Relaxed point defects in MgIn2O4 (Fd-3m)

Each is one defect in a periodic cell, named by the atoms that it adds and removes. Nearby atoms may have rearranged, and its site needn't be the most stable one. Unless it was free, the lattice is the bulk crystal's, which may come from another functional.

One interstitial H atom (HIn24Mg12O48, charge +1), loosely relaxed in r2SCAN:
85
Lattice="-8.9445 -4.4722 4.4722 -4.4722 4.4722 8.9445 -4.4722 8.9445 -4.4722" pbc="T T T"
In -4.454 6.702 -2.238
O -6.64 6.762 -2.179
In -6.696 8.95 -2.238
O -11.089 4.4 -0.086
O -4.486 6.777 -0.058
O -6.616 8.909 -0.052
In -2.23 2.247 -0.003
In -8.913 4.477 -0.012
In -6.673 6.729 0.002
O -4.402 2.188 0.066
O -6.742 4.553 0.063
O -8.898 6.67 0.099
Mg -12.378 5.458 0.942
Mg -7.805 1.125 1.118
Mg -7.811 10.06 1.102
In -11.158 0.011 2.241
O -4.404 0.051 2.195
O -11.213 2.197 2.182
In -4.45 2.237 2.244
O -2.262 2.189 2.188
In -6.679 4.476 2.236
O -8.897 4.569 2.188
O -6.703 6.669 2.184
O -8.975 -0.038 2.29
O -6.643 2.298 2.286
O -13.451 4.418 2.268
O -4.501 4.421 2.289
O -11.38 6.73 2.29
In -8.847 6.714 2.254
O -9.008 8.855 2.281
H -12.25 6.757 2.771
Mg -5.58 -1.111 3.359
Mg -10.045 3.364 3.362
Mg -5.545 7.84 3.353
O -8.994 -2.183 4.396
O -11.109 -0.043 4.424
O -4.513 2.29 4.428
O -6.643 4.43 4.415
O -13.249 6.688 4.441
O -8.949 6.772 4.402
O -11.081 8.875 4.417
In -8.926 0.002 4.473
O -8.877 2.189 4.525
In -6.697 2.247 4.462
In -13.368 4.485 4.451
In -4.459 4.48 4.471
O -11.183 4.568 4.547
In -8.895 8.978 4.469
O -6.731 8.999 4.516
O -8.864 11.147 4.51
O -6.739 0.051 4.553
In -11.05 6.728 4.665
Mg -12.28 1.121 5.594
Mg -7.785 5.583 5.606
Mg -12.275 10.07 5.587
O -13.344 4.549 6.634
O -8.878 8.991 6.649
O -8.862 0.055 6.665
In -6.691 0.077 6.723
O -6.747 2.221 6.655
In -8.939 2.258 6.702
In -11.175 4.455 6.748
O -4.4 4.536 6.659
O -15.576 6.749 6.739
In -13.405 6.716 6.701
In -15.633 8.939 6.69
O -13.441 8.89 6.744
O -11.115 2.285 6.768
O -8.989 4.441 6.763
O -11.214 6.66 6.758
O -6.643 6.773 6.756
Mg -10.076 -1.085 7.821
Mg -5.578 3.375 7.818
Mg -10.027 7.852 7.877
O -8.966 2.289 8.887
O -11.109 4.412 8.914
In -15.612 6.701 8.941
O -13.442 6.771 8.89
O -11.219 0.054 8.995
O -13.337 2.19 8.988
In -11.15 2.234 8.959
In -8.924 4.477 8.951
O -6.737 4.533 8.998
O -11.211 2.18 11.141
In -13.403 2.253 11.161

One interstitial H atom (HIn24Mg12O48, charge -1), loosely relaxed in r2SCAN:
85
Lattice="-8.9445 -4.4722 4.4722 -4.4722 4.4722 8.9445 -4.4722 8.9445 -4.4722" pbc="T T T"
In -4.472 6.716 -2.251
O -6.658 6.752 -2.191
In -6.693 8.944 -2.246
O -11.008 4.408 -0.063
H -0.005 0.006 0.011
In -2.217 2.229 0.003
In -8.903 4.455 -0.018
O -8.882 6.651 0.04
In -6.708 6.711 -0.005
O -4.532 6.735 -0.041
O -6.684 8.888 -0.039
O -4.427 2.21 0.064
O -6.744 4.519 0.051
Mg -12.382 5.507 1.034
Mg -7.829 1.123 1.124
Mg -7.843 10.059 1.125
In -11.179 0 2.238
O -4.429 0.058 2.216
O -11.226 2.187 2.188
In -4.464 2.235 2.24
O -2.278 2.192 2.19
O -8.881 4.511 2.184
In -6.707 4.473 2.238
O -11.168 6.73 2.248
In -8.974 6.685 2.213
O -6.769 6.655 2.186
In -11.179 8.945 2.237
O -8.997 -0.035 2.275
O -6.655 2.291 2.301
O -4.521 4.426 2.275
O -9 8.86 2.278
O -13.476 4.408 2.414
Mg -5.593 -1.113 3.374
Mg -10.064 3.363 3.353
Mg -5.592 7.822 3.36
O -8.997 -2.05 4.418
O -11.141 -0.036 4.419
O -4.509 2.294 4.413
O -6.653 4.434 4.411
In -4.45 4.49 4.432
In -11.203 6.685 4.442
O -9.008 6.722 4.408
O -11.138 8.86 4.415
In -8.95 0.059 4.467
O -6.747 0.084 4.531
O -8.878 2.223 4.539
In -6.682 2.26 4.505
In -13.436 4.453 4.517
O -11.232 4.511 4.536
O -13.376 6.652 4.537
In -8.937 8.887 4.48
O -6.745 8.98 4.528
O -8.887 10.997 4.528
Mg -12.293 1.121 5.588
Mg -7.822 5.581 5.594
Mg -12.292 10.059 5.573
O -4.406 4.537 6.538
O -11.229 6.655 6.647
O -8.885 0.084 6.67
O -6.717 2.214 6.698
In -8.911 2.26 6.735
O -13.365 4.519 6.674
In -11.177 4.472 6.708
In -13.418 6.712 6.708
In -15.66 8.945 6.719
O -13.455 8.889 6.734
O -8.888 8.981 6.671
O -11.116 2.29 6.761
O -9.005 4.434 6.763
O -15.605 6.752 6.757
O -6.658 6.757 6.758
Mg -10.042 -1.114 7.823
Mg -10.057 7.823 7.824
Mg -5.501 3.439 7.915
O -9.005 2.293 8.907
O -11.144 4.425 8.895
In -15.666 6.714 8.943
O -13.458 6.737 8.884
O -11.202 0.056 8.986
O -13.354 2.208 8.99
In -11.177 2.233 8.95
In -8.987 4.491 8.967
O -6.884 4.536 9.008
O -11.225 2.193 11.136
In -13.411 2.232 11.199
